Relaxed crystal structures

NbGe6 (I4/mmm), relaxed in r2SCAN:
{"group": "I4/mmm", "cell": {"a": 3.819, "c": 18.327}, "sites": [["Nb", "2a", 0, 0, 0], ["Ge", "4d", 0, 0.5, 0.25], ["Ge", "8g", 0, 0.5, 0.1046]]}

NbGe6 (Cmcm), relaxed in r2SCAN:
{"group": "Cmcm", "cell": {"a": 3.83, "b": 39.34, "c": 3.749}, "sites": [["Nb", "4c", 0, 0.1996, 0.25], ["Ge", "4c", 0, 0.7496, 0.25], ["Ge", "4c", 0, 0.3238, 0.25], ["Ge", "4c", 0, 0.6333, 0.25], ["Ge", "4c", 0, 0.0947, 0.25], ["Ge", "4c", 0, 0.9436, 0.25], ["Ge", "4c", 0, 0.481, 0.25]]}

NbGe6 (Cmcm), relaxed in r2SCAN:
{"group": "Cmcm", "cell": {"a": 3.859, "b": 188.439, "c": 3.848}, "sites": [["Nb", "4c", 0, 0.1652, 0.25], ["Nb", "4c", 0, 0.3137, 0.25], ["Nb", "4c", 0, 0.7021, 0.25], ["Nb", "4c", 0, 0.7766, 0.25], ["Nb", "4c", 0, 0.2393, 0.25], ["Ge", "4c", 0, 0.4961, 0.25], ["Ge", "4c", 0, 0.9884, 0.25], ["Ge", "4c", 0, 0.0193, 0.25], ["Ge", "4c", 0, 0.5271, 0.25], ["Ge", "4c", 0, 0.4652, 0.25], ["Ge", "4c", 0, 0.9575, 0.25], ["Ge", "4c", 0, 0.0503, 0.25], ["Ge", "4c", 0, 0.558, 0.25], ["Ge", "4c", 0, 0.4342, 0.25], ["Ge", "4c", 0, 0.9265, 0.25], ["Ge", "4c", 0, 0.0812, 0.25], ["Ge", "4c", 0, 0.589, 0.25], ["Ge", "4c", 0, 0.4033, 0.25], ["Ge", "4c", 0, 0.8956, 0.25], ["Ge", "4c", 0, 0.1122, 0.25], ["Ge", "4c", 0, 0.6199, 0.25], ["Ge", "4c", 0, 0.3723, 0.25], ["Ge", "4c", 0, 0.8645, 0.25], ["Ge", "4c", 0, 0.1433, 0.25], ["Ge", "4c", 0, 0.6514, 0.25], ["Ge", "4c", 0, 0.3398, 0.25], ["Ge", "4c", 0, 0.6753, 0.25], ["Ge", "4c", 0, 0.8245, 0.25], ["Ge", "4c", 0, 0.1894, 0.25], ["Ge", "4c", 0, 0.8013, 0.25], ["Ge", "4c", 0, 0.2127, 0.25], ["Ge", "4c", 0, 0.2872, 0.25], ["Ge", "4c", 0, 0.7267, 0.25], ["Ge", "4c", 0, 0.2639, 0.25], ["Ge", "4c", 0, 0.75, 0.25]]}

NbGe6 (I222), relaxed in r2SCAN:
{"group": "I222", "cell": {"a": 5.177, "b": 8.445, "c": 64.558}, "sites": [["Nb", "2a", 0, 0, 0], ["Nb", "2c", 0, 0, 0.5], ["Nb", "8k", 0.2484, 0.7523, 0.0343], ["Nb", "8k", 0.2456, 0.2548, 0.0692], ["Ge", "4g", 0, 0.3354, 0], ["Ge", "4h", 0.5, 0.1666, 0], ["Ge", "8k", 0.2557, 0.0846, 0.0345], ["Ge", "8k", 0.242, 0.4228, 0.0352], ["Ge", "8k", 0.2791, 0.5929, 0.0707], ["Ge", "8k", 0.288, 0.9189, 0.0711], ["Ge", "8k", 0.1028, 0.8705, 0.1059], ["Ge", "8k", 0.1524, 0.3899, 0.1057], ["Ge", "8k", 0.38, 0.8703, 0.1374], ["Ge", "8k", 0.3719, 0.3771, 0.1391], ["Ge", "8k", 0.1271, 0.8764, 0.1697], ["Ge", "8k", 0.1201, 0.374, 0.1708], ["Ge", "8k", 0.3769, 0.8753, 0.202], ["Ge", "8k", 0.3771, 0.3746, 0.2025], ["Ge", "8k", 0.1225, 0.8749, 0.2338], ["Ge", "8k", 0.1234, 0.3751, 0.2343]]}

NbGe6 (P-1), relaxed in r2SCAN:
{"group": "P-1", "cell": {"a": 6.021, "b": 5.202, "c": 44.866, "alpha": 87.49, "beta": 93.35, "gamma": 90.14}, "sites": [["Nb", "2i", 0.7486, 0.119, 0.0001], ["Nb", "2i", 0.7731, 0.3547, 0.0689], ["Nb", "2i", 0.2708, 0.5916, 0.0705], ["Nb", "2i", 0.7873, 0.0368, 0.1409], ["Nb", "2i", 0.3015, 0.8245, 0.1362], ["Ge", "2i", 0.4187, 0.3698, 0.0227], ["Ge", "2i", 0.9206, 0.6163, 0.0226], ["Ge", "2i", 0.1061, 0.1019, 0.048], ["Ge", "2i", 0.6036, 0.8571, 0.0476], ["Ge", "2i", 0.4454, 0.0961, 0.0926], ["Ge", "2i", 0.9379, 0.8362, 0.0926], ["Ge", "2i", 0.1228, 0.3286, 0.1199], ["Ge", "2i", 0.6366, 0.5539, 0.1201], ["Ge", "2i", 0.4385, 0.3086, 0.1626], ["Ge", "2i", 0.9767, 0.5962, 0.1636], ["Ge", "2i", -0.054, 0.1933, 0.195], ["Ge", "2i", 0.5522, 0.7623, 0.1892], ["Ge", "2i", 0.2705, 0.9768, 0.2221], ["Ge", "2i", 0.754, 0.4728, 0.2276], ["Ge", "2i", 0.5082, 0.2156, 0.2583], ["Ge", "2i", 0.0332, 0.7188, 0.2567], ["Ge", "2i", 0.7877, 0.9558, 0.2887], ["Ge", "2i", 0.2801, 0.4537, 0.2908], ["Ge", "2i", 0.0436, 0.1913, 0.3225], ["Ge", "2i", 0.552, 0.6932, 0.3217], ["Ge", "2i", 0.313, 0.9297, 0.3541], ["Ge", "2i", 0.8104, 0.4307, 0.3547], ["Ge", "2i", 0.5744, 0.1678, 0.3869], ["Ge", "2i", 0.0773, 0.6681, 0.3867], ["Ge", "2i", 0.8403, 0.9059, 0.419], ["Ge", "2i", 0.3392, 0.4055, 0.4192], ["Ge", "2i", 0.1034, 0.1432, 0.4516], ["Ge", "2i", 0.6045, 0.6435, 0.4514], ["Ge", "2i", 0.3682, 0.8811, 0.4838], ["Ge", "2i", 0.8676, 0.3812, 0.4838]]}

NbGe6 (P-1), relaxed in r2SCAN:
{"group": "P-1", "cell": {"a": 5.941, "b": 5.232, "c": 45.821, "alpha": 88.36, "beta": 91.74, "gamma": 89.84}, "sites": [["Nb", "2i", 0.7504, 0.1155, 0], ["Nb", "2i", 0.7582, 0.367, 0.0685], ["Nb", "2i", 0.2585, 0.5986, 0.0684], ["Nb", "2i", 0.7685, 0.0692, 0.1366], ["Nb", "2i", 0.267, 0.8594, 0.1361], ["Ge", "2i", 0.4152, 0.3716, 0.0222], ["Ge", "2i", 0.9154, 0.6175, 0.0223], ["Ge", "2i", 0.0947, 0.1094, 0.0469], ["Ge", "2i", 0.5939, 0.8676, 0.0469], ["Ge", "2i", 0.4206, 0.107, 0.0911], ["Ge", "2i", 0.9206, 0.8496, 0.091], ["Ge", "2i", 0.0995, 0.3614, 0.1166], ["Ge", "2i", 0.6026, 0.5824, 0.1166], ["Ge", "2i", 0.4449, 0.3107, 0.1634], ["Ge", "2i", 0.9451, 0.6065, 0.1646], ["Ge", "2i", 0.0642, 0.1576, 0.1815], ["Ge", "2i", 0.5525, 0.7456, 0.1815], ["Ge", "2i", 0.1461, 0.0954, 0.2341], ["Ge", "2i", 0.4789, 0.7874, 0.2338], ["Ge", "2i", 0.3193, 0.4346, 0.2629], ["Ge", "2i", 0.8181, 0.9348, 0.2621], ["Ge", "2i", 0.589, 0.1901, 0.2946], ["Ge", "2i", 0.064, 0.6632, 0.2945], ["Ge", "2i", 0.8346, 0.4181, 0.3281], ["Ge", "2i", 0.3334, 0.9191, 0.3241], ["Ge", "2i", 0.097, 0.1546, 0.3577], ["Ge", "2i", 0.586, 0.6668, 0.3577], ["Ge", "2i", 0.3491, 0.4026, 0.3893], ["Ge", "2i", 0.8488, 0.9029, 0.3892], ["Ge", "2i", 0.6083, 0.1469, 0.421], ["Ge", "2i", 0.1046, 0.6428, 0.4209], ["Ge", "2i", 0.8642, 0.3872, 0.4528], ["Ge", "2i", 0.3635, 0.8867, 0.4522], ["Ge", "2i", 0.1221, 0.128, 0.4842], ["Ge", "2i", 0.6205, 0.6299, 0.4842]]}

NbGe6 (C2), relaxed in r2SCAN:
{"group": "C2", "cell": {"a": 8.576, "b": 8.441, "c": 44.055, "beta": 92.8}, "sites": [["Nb", "2a", 0, 0, 0], ["Nb", "4c", 0.2571, 0.25, 0.0284], ["Nb", "4c", 0.0144, 0.5, 0.0572], ["Nb", "4c", 0.2719, 0.75, 0.0874], ["Nb", "4c", 0.0296, 0, 0.1179], ["Nb", "4c", 0.2861, 0.2501, 0.144], ["Ge", "2a", 0, 0.341, 0], ["Ge", "2a", 0, 0.6591, 0], ["Ge", "4c", 0.2605, 0.5893, 0.0296], ["Ge", "4c", 0.2543, 0.9107, 0.0296], ["Ge", "4c", 0.0205, 0.164, 0.0593], ["Ge", "4c", 0.0092, 0.836, 0.0594], ["Ge", "4c", 0.279, 0.084, 0.0891], ["Ge", "4c", 0.2657, 0.4161, 0.0891], ["Ge", "4c", 0.0211, 0.3284, 0.1195], ["Ge", "4c", 0.0389, 0.6716, 0.1196], ["Ge", "4c", 0.2694, 0.5608, 0.1489], ["Ge", "4c", 0.3057, 0.9396, 0.1489], ["Ge", "4c", 0.0452, 0.1506, 0.1785], ["Ge", "4c", 0.0443, 0.8492, 0.1785], ["Ge", "4c", 0.3017, 0.2505, 0.207], ["Ge", "4c", 0.3013, 0.7506, 0.2041], ["Ge", "4c", 0.3186, -0.0001, 0.2377], ["Ge", "4c", 0.3, 0.5013, 0.2377], ["Ge", "4c", 0.0667, 0.0007, 0.2671], ["Ge", "4c", 0.0674, 0.5007, 0.2698], ["Ge", "4c", 0.0754, 0.248, 0.2996], ["Ge", "4c", 0.0742, 0.7534, 0.2996], ["Ge", "4c", 0.3325, 0.2508, 0.3303], ["Ge", "4c", 0.3325, 0.7509, 0.3302], ["Ge", "4c", 0.3412, 0.0007, 0.3613], ["Ge", "4c", 0.3392, 0.5009, 0.3613], ["Ge", "4c", 0.0979, 0.0009, 0.3918], ["Ge", "4c", 0.0979, 0.5009, 0.3921], ["Ge", "4c", 0.1057, 0.2507, 0.423], ["Ge", "4c", 0.1057, 0.7511, 0.423], ["Ge", "4c", 0.3633, 0.2509, 0.4536], ["Ge", "4c", 0.3634, 0.7509, 0.4536], ["Ge", "4c", 0.3713, 0.0009, 0.4847], ["Ge", "4c", 0.371, 0.5009, 0.4847]]}

NbGe6 (P6/mmm), relaxed in r2SCAN:
{"group": "P6/mmm", "cell": {"a": 7.558, "c": 2.711}, "sites": [["Nb", "1a", 0, 0, 0], ["Ge", "6m", 0.2004, 0.4008, 0.5]]}

NbGe6 (P3), relaxed in r2SCAN:
{"group": "P3", "cell": {"a": 7.038, "c": 38.612}, "sites": [["Nb", "3d", 0.3567, 0.4472, 0.0537], ["Nb", "1c", "2/3", "1/3", 0.1029], ["Nb", "3d", 0.0185, 0.7641, 0.1345], ["Nb", "1b", "1/3", "2/3", 0.1824], ["Nb", "3d", 0.6731, 0.0978, 0.2109], ["Ge", "1c", "2/3", "1/3", 0.0373], ["Ge", "3d", 0.9591, 0.2205, 0.0798], ["Ge", "1b", "1/3", "2/3", 0.1107], ["Ge", "3d", 0.6275, 0.567, 0.1581], ["Ge", "1a", 0, 0, 0.1944], ["Ge", "3d", 0.265, 0.9075, 0.2342], ["Ge", "3d", 0.3262, -0.0079, 0.2973], ["Ge", "1a", 0, 0, 0.3193], ["Ge", "1b", "1/3", "2/3", 0.3202], ["Ge", "1c", "2/3", "1/3", 0.3157], ["Ge", "1a", 0, 0, 0.3829], ["Ge", "1b", "1/3", "2/3", 0.3835], ["Ge", "1c", "2/3", "1/3", 0.3805], ["Ge", "3d", 0.6672, 0.0025, 0.4031], ["Ge", "3d", 0.667, 0.0013, 0.4669], ["Ge", "3d", 0.3328, -0.0007, 0.4876], ["Ge", "3d", 0.3331, -0.0004, 0.5514], ["Ge", "1a", 0, 0, 0.5721], ["Ge", "1b", "1/3", "2/3", 0.5723], ["Ge", "1c", "2/3", "1/3", 0.5721], ["Ge", "1a", 0, 0, 0.6358], ["Ge", "1b", "1/3", "2/3", 0.636], ["Ge", "1c", "2/3", "1/3", 0.6358], ["Ge", "3d", 0.667, 0.0002, 0.6567], ["Ge", "3d", 0.6672, 0.0002, 0.7204], ["Ge", "3d", 0.3339, -0.0004, 0.7412], ["Ge", "3d", 0.3342, -0.0005, 0.8049], ["Ge", "1a", 0, 0, 0.8247], ["Ge", "1b", "1/3", "2/3", 0.8265], ["Ge", "1c", "2/3", "1/3", 0.8259], ["Ge", "1a", 0, 0, 0.8882], ["Ge", "1b", "1/3", "2/3", 0.8908], ["Ge", "1c", "2/3", "1/3", 0.8898], ["Ge", "3d", 0.6723, 0.0017, 0.9102], ["Ge", "3d", 0.6809, 0.0101, 0.9744], ["Ge", "3d", 0.3388, 0.9864, -0.0016]]}

NbGe2 (Cmcm), no spin, relaxed in r2SCAN:
{"group": "Cmcm", "cell": {"a": 3.683, "b": 14.825, "c": 3.681}, "sites": [["Nb", "4c", 0, 0.1122, 0.25], ["Ge", "4c", 0, 0.7501, 0.25], ["Ge", "4c", 0, 0.4387, 0.25]]}

NbGe6 (P21/c), relaxed in r2SCAN:
{"group": "P2_1/c", "cell": {"a": 42.617, "b": 3.86, "c": 6.999, "beta": 91.45}, "sites": [["Nb", "4e", 0.048, 0.2499, 0.1324], ["Nb", "4e", 0.1139, 0.2319, 0.3948], ["Ge", "4e", 0.0007, 0.7496, 0.125], ["Ge", "4e", 0.0687, 0.7476, 0.3857], ["Ge", "4e", 0.124, 0.7466, 0.1462], ["Ge", "4e", 0.1771, 0.0631, 0.4182], ["Ge", "4e", 0.2001, 0.5506, 0.5978], ["Ge", "4e", 0.2575, 0.5185, 0.6119], ["Ge", "4e", 0.2776, 0.0151, 0.7871], ["Ge", "4e", 0.3351, 0.0069, 0.7953], ["Ge", "4e", 0.3551, 0.5055, 0.9701], ["Ge", "4e", 0.4126, 0.5026, 0.979], ["Ge", "4e", 0.4325, 0.0022, 0.1538], ["Ge", "4e", 0.49, 0.0016, 0.1627]]}
